Relaxed surfaces of Dy12TiSi11O41 (Cm)

Miller indices refer to the conventional cell with roughly a = 20.5 Å, b = 9.0 Å, c = 9.5 Å, beta = 101.5°. A slab's termination, or an adsorbate's site, needn't be the most stable one. Unless it was free, the lattice is the bulk crystal's, which may come from another functional.

A (310) slab (24 Dy, 82 O, 22 Si and 2 Ti atoms), relaxed in r2SCAN with the first 51 atoms held:
130
Lattice="9.5193 0 0 -2.0362 16.8643 0 0 0 25.0299" pbc="T T F"
Si 6.92 3.017 10.78
Si 2.041 3.176 10.995
Si 1.287 8.775 10.965
Si 6.038 8.789 10.983
Si 5.42 14.412 10.986
Ti 0.604 14.457 11.047
Dy 5.157 0.069 11.44
Dy 4.511 5.651 11.435
Dy 0.311 0.112 11.479
Dy -0.304 5.682 11.471
Dy -1.127 11.281 11.497
Dy 3.699 11.301 11.453
O 8.1 3.693 11.697
O 5.956 2.105 11.77
O 3.293 3.793 11.832
O 2.523 9.401 11.814
O 4.482 13.381 11.842
O 1.135 2.161 11.902
O 0.358 7.792 11.886
O 5.133 7.781 11.885
O 7.207 9.452 11.883
O 1.993 15.118 11.943
O 6.615 15.065 11.871
O -0.395 13.279 11.989
O -0.393 15.927 13.041
O 3.725 0.799 13.136
O 0.909 4.733 13.107
O 5.68 4.744 13.121
O 3.062 6.372 13.052
O 7.784 6.399 13.106
O 0.123 10.376 13.136
O 2.273 12.029 13.092
O 4.311 15.998 13.136
O 8.465 0.812 13.167
O 4.804 10.488 13.288
O 6.931 12.109 13.262
Dy -0.304 2.891 13.53
Dy 4.511 2.865 13.489
Dy 3.699 8.495 13.523
Dy 8.392 8.544 13.516
Dy 3.121 14.101 13.529
Dy 7.794 14.126 13.581
Si 2.152 5.352 13.945
Si 6.864 5.397 14.006
Si 1.359 11.007 13.991
Si 0.748 16.626 13.988
Si 5.492 16.654 14.025
Si 5.966 11.18 14.225
O 3.062 4.197 14.656
O 7.784 4.241 14.698
O 2.273 9.846 14.702
O 1.351 11.771 7.635
O 2.564 0.642 7.665
O 2.025 6.205 7.67
O 6.788 6.21 7.691
O 6.18 11.815 7.691
O 2.984 14.027 7.836
O 7.248 0.748 7.893
O 4.299 2.812 7.894
O 3.655 8.458 7.936
O 8.316 8.527 7.912
O 7.621 14.208 7.904
O 8.742 3.054 8.107
Dy 5.272 4.75 8.216
Dy 4.636 10.375 8.231
Dy 3.832 15.99 8.247
Dy -1.113 16.232 8.225
Dy 0.461 4.838 8.286
Dy -0.226 10.443 8.258
Si 2.248 12.774 8.537
Si 3.516 1.582 8.585
Si 2.896 7.2 8.606
Si 7.628 7.244 8.608
Si 6.988 12.891 8.601
Si 8.051 1.792 8.861
O 4.566 0.484 9.305
O 3.999 6.147 9.317
O 3.344 11.744 9.27
O 8.759 6.255 9.352
O -1.403 11.905 9.352
O 9.236 0.752 9.458
O 2.619 2.202 9.819
O 1.921 7.796 9.81
O 6.675 7.822 9.834
O 1.358 13.381 9.799
O 6.042 13.436 9.836
O 5.992 4.275 10.19
O -0.352 15.762 10.165
O 1.192 4.388 10.282
O 0.399 9.979 10.287
O 5.202 10.004 10.292
O 4.551 15.6 10.257
O 1.632 15.442 14.73
O 6.882 9.919 14.784
O 6.369 15.477 14.757
O 2.047 0.686 15.113
O 6.895 0.757 15.178
O 1.522 6.258 15.155
O 6.242 6.362 15.171
O 0.763 11.965 15.176
O 4.846 2.32 15.638
O 4.143 7.922 15.624
O 3.64 13.509 15.602
O 0.105 2.387 15.678
O -0.684 8.177 15.687
O -1.16 13.707 15.69
Si 4.842 12.444 16.15
Si 1.21 1.345 16.382
Si 5.933 1.305 16.398
Si 5.276 6.948 16.383
Si -0.123 12.604 16.41
Ti 0.495 6.973 16.508
Dy 3.636 3.765 16.705
Dy 3.004 9.396 16.715
Dy 2.358 14.92 16.707
Dy 8.303 3.719 16.76
Dy 7.549 9.519 16.773
Dy 7.073 15.056 16.767
O 4.186 11.181 16.93
O 5.254 0.014 17.089
O 0.475 0.134 17.146
O 4.586 5.675 17.088
O -0.924 11.405 17.12
O 5.697 13.447 17.101
O 2.127 2.346 17.259
O 6.753 2.342 17.337
O -0.328 5.606 17.323
O 6.073 8.01 17.306
O 0.816 13.564 17.321
O 1.474 8.086 17.505

A (010) slab (36 Dy, 123 O, 33 Si and 3 Ti atoms), relaxed in r2SCAN:
195
Lattice="9.5193 0 0 -4.0724 20.0196 0 0 0 27.9297" pbc="T T F"
O -0.521 18.406 7.776
Dy 7.472 0.389 7.937
O 0.39 1.485 7.989
Dy 5.717 6.759 8.037
Dy 0.95 6.858 8.01
O 6.599 11.77 7.973
Dy -0.596 12.939 7.972
Dy 4.908 13.391 8
O -2.197 14.601 8.02
O 3.218 14.78 8.026
O 4.949 18.712 7.983
Dy -2.098 19.891 7.954
O 5.755 1.749 8.067
O 2.455 5.239 8.078
O 7.251 5.188 8.084
O -0.7 8.372 8.051
O 1.138 11.627 8.111
O 4.116 8.248 8.15
O 1.483 16.588 9.061
Ti 0.602 18.169 9.14
O 0.8 14.124 9.207
Si 2.144 15.101 9.191
O 2.069 19.283 9.183
O 3.507 0.766 9.265
Si 4.734 1.896 9.306
O 3.48 12.402 9.297
O 6.114 16.659 9.344
O 3.914 3.314 9.356
Si 3.27 4.818 9.41
Si 8.068 4.87 9.426
Si -1.49 8.812 9.408
Si 7.011 11.121 9.438
Si 2.108 11.493 9.387
Si -2.678 15.208 9.446
Si 5.413 18.132 9.427
Si -0.019 1.962 9.491
O -0.684 3.435 9.494
O -0.209 5.94 9.52
O 4.594 5.803 9.567
O 2.063 7.548 9.649
O 6.776 7.722 9.601
Si 3.373 8.543 9.551
O 2.677 9.995 9.615
O 8.247 0.963 9.819
O -1.251 12.151 9.818
O 5.626 14.172 9.824
O -2.845 19.13 9.771
O 1.118 1.843 10.643
O 5.864 11.347 10.588
O 4.325 18.15 10.642
O -0.511 8.658 10.735
O 2.853 15.001 10.712
O -1.587 15.207 10.652
O 5.549 1.716 10.753
O 2.356 4.939 10.781
O 7.169 4.954 10.799
O 1.379 11.815 10.847
O -0.232 18.292 10.813
O 4.307 8.385 10.894
Dy 4.244 13.299 11.234
Dy -0.109 13.465 11.209
Dy 2.855 19.928 11.204
Dy 2.533 0.057 11.255
Dy 5.711 6.643 11.348
Dy 0.854 6.682 11.299
Dy 0.388 10.137 12.134
Dy 6.531 3.236 12.177
Dy 1.702 3.324 12.21
Dy 5.244 10.005 12.204
Dy 3.702 16.641 12.181
Dy -1.122 16.769 12.222
O 1.664 8.31 12.491
O 7.896 1.351 12.644
O 3.188 1.64 12.635
O 5.062 4.933 12.619
O 0.241 4.99 12.631
O 6.618 8.228 12.641
O -0.948 11.914 12.64
O 5.098 14.908 12.627
O 0.398 15.039 12.649
O 2.241 18.333 12.623
O -2.544 18.635 12.648
O 3.762 11.733 12.658
Si 8.883 1.133 13.965
Si 4.107 1.491 13.965
O 0.538 2.292 13.965
O 5.362 2.506 13.965
O 2.874 4.103 13.965
O 7.618 4.116 13.965
Si 4.156 5.083 13.965
Si -0.672 5.154 13.965
O 3.56 6.609 13.965
O -1.204 6.702 13.965
Ti 2.7 8.229 13.965
Si 7.571 8.176 13.965
O -0.761 9.277 13.965
O 4.104 9.313 13.965
O 1.651 10.712 13.965
O 6.452 10.841 13.965
Si 2.803 11.849 13.965
Si -1.901 11.974 13.965
O 2.003 13.309 13.965
O -2.712 13.388 13.965
Si 1.328 14.832 13.965
Si 6.036 14.815 13.965
O 2.579 15.848 13.965
O -2.316 15.947 13.965
O 0.064 17.517 13.965
O 4.824 17.651 13.965
Si 1.34 18.505 13.965
Si -3.54 18.832 13.965
O 0.704 20.014 13.965
O 7.896 1.351 15.286
O 3.188 1.64 15.294
O 5.062 4.933 15.311
O 0.241 4.99 15.299
O 6.618 8.228 15.289
O 3.762 11.733 15.271
O -0.948 11.914 15.29
O 5.098 14.908 15.303
O 0.398 15.039 15.281
O 2.241 18.333 15.307
O -2.544 18.635 15.282
O 1.664 8.31 15.439
Dy 1.702 3.324 15.72
Dy 5.244 10.005 15.726
Dy 3.702 16.641 15.749
Dy -1.122 16.769 15.708
Dy 6.531 3.236 15.753
Dy 0.388 10.137 15.795
Dy 5.711 6.643 16.582
Dy 0.854 6.682 16.63
Dy 2.533 0.057 16.675
Dy 4.244 13.299 16.696
Dy -0.109 13.465 16.721
Dy 2.855 19.928 16.726
O 4.307 8.385 17.036
O 2.356 4.939 17.149
O 7.169 4.954 17.131
O 1.379 11.815 17.083
O -0.232 18.292 17.116
O 5.549 1.716 17.176
O -0.511 8.658 17.195
O 2.853 15.001 17.218
O 1.118 1.843 17.287
O 5.864 11.347 17.342
O -1.587 15.207 17.278
O 4.325 18.15 17.288
O 8.247 0.963 18.111
O -1.251 12.151 18.111
O 5.626 14.172 18.106
O -2.845 19.13 18.158
O 2.063 7.548 18.281
O 6.776 7.722 18.328
O 2.677 9.995 18.314
Si -0.019 1.962 18.439
O -0.684 3.435 18.435
O 4.594 5.803 18.362
O -0.209 5.94 18.409
Si 3.373 8.543 18.378
Si 3.27 4.818 18.52
Si 8.068 4.87 18.504
Si -1.49 8.812 18.522
Si 7.011 11.121 18.492
Si 2.108 11.493 18.543
Si -2.678 15.208 18.484
Si 5.413 18.132 18.503
Si 4.734 1.896 18.624
O 3.914 3.314 18.573
O 3.48 12.402 18.633
O 6.114 16.659 18.586
O 3.507 0.766 18.664
O 0.8 14.124 18.722
Si 2.144 15.101 18.738
O 2.069 19.283 18.747
Ti 0.602 18.169 18.79
O 1.483 16.588 18.868
O 7.251 5.188 19.846
O 4.116 8.248 19.78
O 1.138 11.627 19.819
O 0.39 1.485 19.941
O 5.755 1.749 19.863
O 2.455 5.239 19.852
Dy 5.717 6.759 19.892
Dy 0.95 6.858 19.92
O -0.7 8.372 19.878
Dy 4.908 13.391 19.93
O -2.197 14.601 19.909
O 3.218 14.78 19.904
O 4.949 18.712 19.947
Dy 7.472 0.389 19.992
O 6.599 11.77 19.957
Dy -0.596 12.939 19.958
Dy -2.098 19.891 19.975
O -0.521 18.406 20.153

A (111) slab (24 Dy, 82 O, 22 Si and 2 Ti atoms), relaxed in r2SCAN with the first 64 atoms held:
130
Lattice="11.1718 0 0 -1.9291 12.991 0 0 0 29.6177" pbc="T T F"
Si 4.422 8.614 12.04
O 7.804 12.817 12.095
O 3.035 0.413 12.242
Dy 2.342 11.491 12.163
O 5.932 0.052 12.35
O 6.98 9.824 12.445
O 4.153 10.182 12.418
O 0.395 10.41 12.41
Dy 5.824 11.749 12.508
Si 5.638 1.623 12.676
O 7.07 2.393 12.813
Si 8.502 3.14 12.972
O 0.711 7.346 13.046
Dy 6.306 5.879 13.218
O 8.236 4.701 13.345
O 7.966 7.451 13.295
O 5.126 7.801 13.263
O 0.121 4.459 13.415
Dy 9.898 6.276 13.449
O 4.233 4.797 13.611
Si 7.686 9.018 13.663
O 9.138 9.736 13.862
Ti -0.45 10.603 13.998
Dy 10.458 0.521 14.126
O 4.853 1.748 14.1
O 9.291 2.401 14.175
O 1.111 2.128 14.275
O 1.95 11.69 14.426
O -0.826 12.329 14.39
Dy 2.837 0.754 14.488
O 6.536 12.381 14.547
Si 0.953 3.731 14.633
Si 3.293 4.872 14.971
O 6.872 9.171 15.07
Dy 1.403 7.808 15.17
O 3.163 6.479 15.346
O 3.106 9.403 15.314
O 0.294 9.696 15.337
O 6.125 6.201 15.43
O -0.615 6.805 15.54
Dy 4.904 8.082 15.49
Si 2.797 10.979 15.637
O 4.214 11.807 15.708
Si 5.683 12.505 15.938
O 0.042 3.808 16.007
Dy 5.494 2.308 16.171
O 4.099 4.127 16.191
O 7.382 1.092 16.303
O 7.155 3.878 16.274
O 10.242 0.757 16.354
Dy 9.081 2.686 16.36
O 3.516 1.225 16.58
Si 6.895 5.447 16.636
O 8.339 6.168 16.827
Si 9.775 6.933 16.971
Dy 7.646 9.815 17.1
O 2.021 11.108 17.073
O 9.317 11.378 17.206
O 6.404 11.706 17.156
O 9.473 8.507 17.297
O 1.199 8.131 17.411
O 5.662 8.746 17.518
Dy -0.022 10.048 17.481
Si 9.039 12.951 17.576
O 6.67 11.116 8.168
O 7.331 0.743 8.789
Si 6.316 12.391 9.058
O 4.824 4.096 9.225
O 9.666 4.826 9.314
Dy 5.288 1.872 9.375
O 9.696 0.209 9.535
Dy 8.978 2.492 9.496
O 7.288 5.841 9.535
O 8.802 7.867 9.648
O 3.352 0.92 9.696
O 7.059 3.264 9.847
Si 6.218 4.662 9.903
Si 8.889 6.202 9.862
Dy 6.896 9.624 9.889
O 5.817 11.605 10.396
O 0.737 8.108 10.498
O 8.899 10.891 10.494
O 5.241 8.528 10.652
O 0.87 0.328 10.761
Si 8.709 12.503 10.754
Si 2.316 1.131 10.935
Dy 0.077 4.261 11.09
Dy -1.039 9.006 11.082
O 1.958 2.741 11.167
O 1.808 5.688 11.198
O 5.645 5.146 11.332
O 9.746 6.253 11.299
O 4.873 2.368 11.465
Dy 3.608 4.288 11.487
O 9.379 2.985 11.584
Si 1.542 7.263 11.607
O 2.956 7.945 11.902
O 1.236 0.677 17.663
Si 2.674 1.282 18.011
O 6.066 5.578 18.059
Dy 0.66 4.255 18.153
O -0.659 6.178 18.18
O 5.297 2.324 18.286
O 10.088 3.029 18.28
O 2.469 2.859 18.438
Dy 4.094 4.351 18.453
O 2.389 5.862 18.495
Dy 3.285 12.492 18.577
Si 1.957 7.453 18.719
O 3.391 8.257 18.871
Si 4.804 9.04 18.89
O 8.228 12.956 18.975
O 3.374 0.298 19.082
O 7.621 9.933 19.203
O 4.601 10.646 19.185
O 7.774 2.762 19.385
Si 6.243 2.392 19.638
Dy 6.601 11.863 19.766
Ti 9.416 3.533 19.921
O 6.292 0.775 20.023
O 0.964 7.676 19.97
Dy 6.688 5.915 20.149
O 5.732 8.285 20.082
O -0.132 4.547 20.234
O 5.546 3.815 20.258
Dy -0.9 6.561 20.314
O 8.528 5.135 20.51
Si 7.18 9.096 20.54
O 8.121 7.777 20.753
O 6.852 10.361 21.461

A (110) slab (24 Dy, 82 O, 22 Si and 2 Ti atoms), relaxed in r2SCAN with the first 59 atoms held:
130
Lattice="9.5193 0 0 -2.0362 10.9847 0 0 0 31.1893" pbc="T T F"
O 5.098 0.298 12.017
O 0.301 0.357 12.032
Si 7.456 3.688 12.066
Ti 2.64 3.758 12.098
O -1.054 7.602 12.373
O 3.725 7.576 12.353
O -0.868 4.69 12.519
O 4.029 4.772 12.556
O 1.643 6.015 13.118
O 6.347 6.123 13.167
O 6.518 3.207 13.317
O 1.641 3.191 13.496
Si 2.785 7.087 13.603
Si 7.528 7.13 13.622
O 5.133 10.437 13.64
O 0.358 10.44 13.65
Dy 0.909 1.207 14.043
Dy 5.735 1.203 13.995
O 1.942 8.372 14.183
O 6.768 8.445 14.217
Dy 5.157 4.66 14.437
Dy 0.311 4.707 14.47
O -1.054 6.505 14.802
O 3.725 6.472 14.795
Si 1.287 9.745 14.804
Si 6.038 9.766 14.814
O 4.309 2.639 15.069
O 8.967 2.792 15.178
O 2.523 10.707 15.239
O 7.207 10.785 15.274
O 2.159 1.219 15.915
O 6.84 1.391 15.993
O 0.358 9.339 16.088
O 5.133 9.328 16.093
Si 3.395 2.187 16.353
O 5.956 5.409 16.359
O 1.135 5.55 16.386
Si 8.002 2.452 16.473
Dy 4.511 7.25 16.741
Dy -0.304 7.295 16.758
O 2.709 3.527 16.959
Dy -1.127 10.791 17.143
Dy 3.699 10.752 17.172
O 4.309 1.522 17.541
Si 6.92 4.632 17.458
O 8.967 1.705 17.583
Si 2.041 4.876 17.568
O 3.062 8.669 17.8
O 7.784 8.72 17.834
O 8.1 5.67 17.927
O 3.293 5.824 17.997
O 0.909 7.267 18.649
O 5.68 7.283 18.656
O 5.956 4.32 18.768
O 1.135 4.434 18.855
O 1.641 0.706 18.994
O 6.518 0.583 19.125
Si 2.152 8.216 19.078
Si 6.864 8.285 19.109
O 1.252 1.165 7.059
Dy 0.211 2.673 7.902
O 6.75 5.223 7.854
O 7.436 2.079 8.089
O 1.806 4.243 8.088
O 6.039 9.41 8.081
O 1.225 9.076 8.18
Dy 6.698 0.046 8.549
Si 7.573 6.375 8.535
Dy -0.229 10.701 8.464
Dy 5.941 3.45 8.933
O 2.427 6.764 9.126
Si 2.573 5.116 9.166
Si 6.762 8.546 9.212
O -0.65 5.937 9.309
Si 2.056 8.391 9.367
O 5.07 1.421 9.542
O 4.167 4.845 9.451
O 0.374 1.379 9.628
O -1.43 9.309 9.746
O 3.385 9.321 9.67
O 2.936 0.037 10.377
O 7.706 0.029 10.452
O 5.862 8.061 10.495
O 1.853 4.665 10.649
Si 4.171 0.968 10.831
O 1.187 8.234 10.774
Si 8.923 1.037 10.867
O 6.563 4.33 10.851
Dy 5.111 6.091 11.206
Dy 0.314 6.238 11.239
O 3.495 2.293 11.521
O 8.192 2.361 11.47
Dy 4.443 9.537 11.645
Dy -0.29 9.61 11.693
Dy 5.169 2.37 19.452
Dy 0.373 2.47 19.484
O 1.525 9.587 19.652
O 6.183 9.628 19.725
Dy 4.501 5.7 19.835
Dy -0.249 5.893 19.958
Ti 2.728 0.044 20.345
O 3.652 3.72 20.312
O 2.884 7.377 20.324
O 7.737 7.617 20.343
Si 5.429 10.961 20.296
O 8.683 0.996 20.682
O 8.59 3.927 20.726
O 4.078 1.045 20.886
O 6.282 2.806 21.359
O 1.519 2.612 21.472
O 4.486 10.668 21.564
Si 2.812 3.611 21.736
O 0.61 7.162 21.734
O 5.173 6.135 21.843
O -0.247 10.513 21.802
O 2.381 5.261 21.858
Si 2.233 6.921 21.88
Si 7.645 3.425 21.953
Dy -1.179 8.596 22.27
Dy 0.173 0.99 22.623
Dy 5.221 1.406 22.773
O 7.344 4.84 22.8
Si 6.403 6.093 22.765
O 3.683 3.028 22.948
O 3.035 7.79 22.928
O 8.189 2.437 23.085
O 6.89 10.024 23.054
Dy 4.658 9.345 23.265
O 6.887 7.363 23.521
O 3.633 10.86 24.136
